Crystal record: SiI3At (Pmn21)

SiI3At was modelled from SiBr3At (Pmn21; itself a constructed crystal) by replacing Br by I.

HSE06+D3: hybrid DFT (VASP), gave the structure
r2SCAN+D3(BJ): meta-GGA DFT (VASP), relaxed for itself
PET-MAD-S 1.6+D3(BJ): machine-learned potential, relaxed for itself

Computing times, on virtual CPUs of a shared Intel Xeon server
Method | k-points | One run
HSE06+D3 (VASP) | 2×3×3 | 8.6 min on 2 CPUs
r2SCAN+D3(BJ) (VASP) | 3×4×4 | 4.8 min on 1 CPU
mTASK (VASP) | 3×4×4 | 6.5 min on 1 CPU
DD-r2SCANH (VASP) | 2×2×2 | 3 min on 4 CPUs
PET-MAD-S 1.6+D3(BJ) | n/a | under 1 s on 1 CPU
One run is the wall time to compute the 10-atom cell from scratch, at fixed geometry with those k-points, plus any analysis of its bands, orbitals and charges, which differs between methods. One run of DD-r2SCANH (VASP) leaves out the run for its permittivity. Semilocal runs correct the energies, forces and stresses of HSE06+D3 (VASP) for a coarse k-mesh, and a single run's time leaves them out.

Spin-orbit coupling is left out of the properties listed below, though the crystal holds I. The formation energy's elemental references include the I2 molecule. Spin-orbit coupling splits the 6p bands of At by 2 eV or more, so the gaps, masses and densities of states of a method without it are rough. HSE06+D3 (VASP): In tests on layered crystals, this functional mostly had a layer's own lattice within 1%, but put the layers 2 to 3% too far apart. The HSE06+D3 k-mesh is coarse, which can put its gap about 0.05 eV off.

Band gap (eV): HSE06+D3 gives 3.29, r2SCAN+D3(BJ) gives 2.39
Formation energy (eV/atom): r2SCAN+D3(BJ) gives −0.645, PET-MAD-S 1.6+D3(BJ) gives −0.608
Volume per atom (Å³): HSE06+D3 gives 48.94, r2SCAN+D3(BJ) gives 44.49, PET-MAD-S 1.6+D3(BJ) gives 43.26
Harmonic-mean electron mass (m_e): HSE06+D3 gives 1.703, r2SCAN+D3(BJ) gives 1.405

In HSE06+D3 the gap is indirect. mTASK in the program VASP disagrees on the harmonic-mean electron mass, giving 2.325 m_e. The hybrid DD-r2SCANH in the program VASP disagrees on the band gap, giving 4.37 eV.

At 0 K, PET-MAD-S 1.6+D3(BJ) finds almost no stiffness against one strain.

The crystal is orthorhombic, Pmn21 (No. 31), with a = 9.209 Å, b = 7.374 Å, c = 7.207 Å. Its sites are Si 2a (0, 0.828, 0.997); I 2a (0, 0.804, 0.333), 4b (0.285, 0.325, 0.374); At 2a (0, 0.155, 0.895).